Relaxed crystal structures

InGeSe3 (P-31m), relaxed in r2SCAN:
{"group": "P-31m", "cell": {"a": 6.632, "c": 7.065}, "sites": [["In", "2c", "1/3", "2/3", 0], ["Ge", "2e", 0, 0, 0.1675], ["Se", "6k", 0.345, 0, 0.2518]]}

CuInGeSe4 (I-4), relaxed in r2SCAN:
{"group": "I-4", "cell": {"a": 5.807, "c": 10.701}, "sites": [["Cu", "2a", 0, 0, 0], ["In", "2b", 0, 0, 0.5], ["Ge", "2c", 0, 0.5, 0.25], ["Se", "8g", 0.2337, 0.2363, 0.1356]]}

InGeSe (R-3m), relaxed in r2SCAN:
{"group": "R-3m", "cell": {"a": 4.037, "c": 35.967}, "sites": [["In", "6c", 0, 0, 0.2512], ["Ge", "6c", 0, 0, 0.1781], ["Se", "6c", 0, 0, 0.3806]]}

CuInGeS4 (I-4), relaxed in r2SCAN:
{"group": "I-4", "cell": {"a": 5.573, "c": 10.092}, "sites": [["Cu", "2a", 0, 0, 0], ["In", "2b", 0, 0, 0.5], ["Ge", "2c", 0, 0.5, 0.25], ["S", "8g", 0.2264, 0.2444, 0.1342]]}

NaInGeSe4 (I-4), relaxed in r2SCAN:
{"group": "I-4", "cell": {"a": 6.498, "c": 9.484}, "sites": [["Na", "2a", 0, 0, 0], ["In", "2c", 0, 0.5, 0.25], ["Ge", "2b", 0, 0, 0.5], ["Se", "8g", 0.2052, 0.2206, 0.6395]]}

PtIn6Ge2O9 (Fm-3m), relaxed in r2SCAN:
{"group": "Fm-3m", "cell": {"a": 10.1}, "sites": [["Pt", "4a", 0, 0, 0], ["In", "24e", 0.2615, 0, 0], ["Ge", "8c", 0.25, 0.25, 0.25], ["O", "4b", 0.5, 0.5, 0.5], ["O", "32f", 0.3504, 0.3504, 0.3504]]}

InGeCl3 (R3c), relaxed in r2SCAN:
{"group": "R3c", "cell": {"a": 8.126, "c": 16.311}, "sites": [["In", "6a", 0, 0, 0], ["Ge", "6a", 0, 0, 0.23], ["Cl", "18b", 0.1073, 0.4122, 0.3155]]}

LiInGe2O6 (C2/c), relaxed in r2SCAN:
{"group": "C2/c", "cell": {"a": 10.005, "b": 9.237, "c": 5.543, "beta": 109.08}, "sites": [["Li", "4e", 0, 0.2356, 0.25], ["In", "4e", 0, 0.8941, 0.25], ["Ge", "8f", 0.1959, 0.4123, 0.7288], ["O", "8f", 0.1172, 0.0807, 0.1523], ["O", "8f", 0.1241, 0.247, 0.6125], ["O", "8f", 0.1374, 0.4557, 0.9876]]}
